Monoclinic Ca4SeSF4 from first principles

This crystal was modelled from Ca2SF2 (P-3m1; itself a constructed crystal) by replacing 50% of the S by Se in an ordered pattern.

Method
We optimised the atoms and lattice with plane-wave r2SCAN in our DFT code, keeping the symmetry. We then ran G0W0@HSE06 (VASP) on the result. For comparison we relaxed it with PBEsol (our DFT code).

Computing times, on virtual CPUs of a shared AMD EPYC server
Method | k-points | One run
r2SCAN (our DFT code) | 7×7×7 | 1.9 min on 1 CPU
PBEsol (our DFT code) | 7×7×7 | 86 s on 1 CPU
r2SCAN+D3(BJ)-ATM (our DFT code) | 7×7×7 | 84 s on 1 CPU
SCAN+rVV10 (VASP) | 7×7×7 | not given
HSE06 (our DFT code) | 4×4×4 | 75 s on 2 CPUs
HISS (our DFT code) | 4×4×4 | 79 s on 2 CPUs
G0W0@HSE06 (VASP) | 3×3×3 | not given
evGW0@r2SCAN (VASP) | 3×3×3 | not given
One run is the wall time to compute the 10-atom cell from scratch, at fixed geometry with those k-points, plus any analysis of its bands, orbitals and charges, which differs between methods.

The G0W0@HSE06 gap is rough, as its basis and k-mesh aren't fully converged. The formation energy's elemental references include the S8 molecule.

Structure
The crystal is monoclinic (C2/m). Its primitive cell in fractional coordinates:
a, b, c = 3.959, 6.861, 7.673 Å; α, β, γ = 116.57°, 104.95°, 90°
F 0.6918 0.0245 0.3835
F 0.1917 0.5256 0.3833
F 0.3082 0.9755 0.6165
F 0.8083 0.4744 0.6167
Se 0 0 0
S 0.5 0.5 0
Ca 0.8688 0.206 0.7376
Ca 0.3683 0.6971 0.7367
Ca 0.1312 0.794 0.2624
Ca 0.6317 0.3029 0.2633

Properties
Property | r2SCAN | G0W0@HSE06 | PBEsol
Band gap (eV) | 3.56 | 5.48 | 3.11
Formation energy (eV/atom) | −3.455 | n/a | −3.181
Volume per atom (Å³) | 17.85 | n/a | 17.46
Mean static permittivity | 9.0 | n/a | 9.8
Bulk modulus (GPa) | n/a | n/a | 68

In r2SCAN the gap is nearly direct in this ordered cell; the valence edge is mainly Se p and S p. The self-consistent evGW0@r2SCAN in the program VASP gives a band gap of 5.34 eV.

Stability
At 0 K, r2SCAN finds no imaginary vibration at the zone centre. Its r2SCAN energy of mixing from Ca2SF2 and Ca2SeF2 in the P-3m1 structure is +4 meV/atom.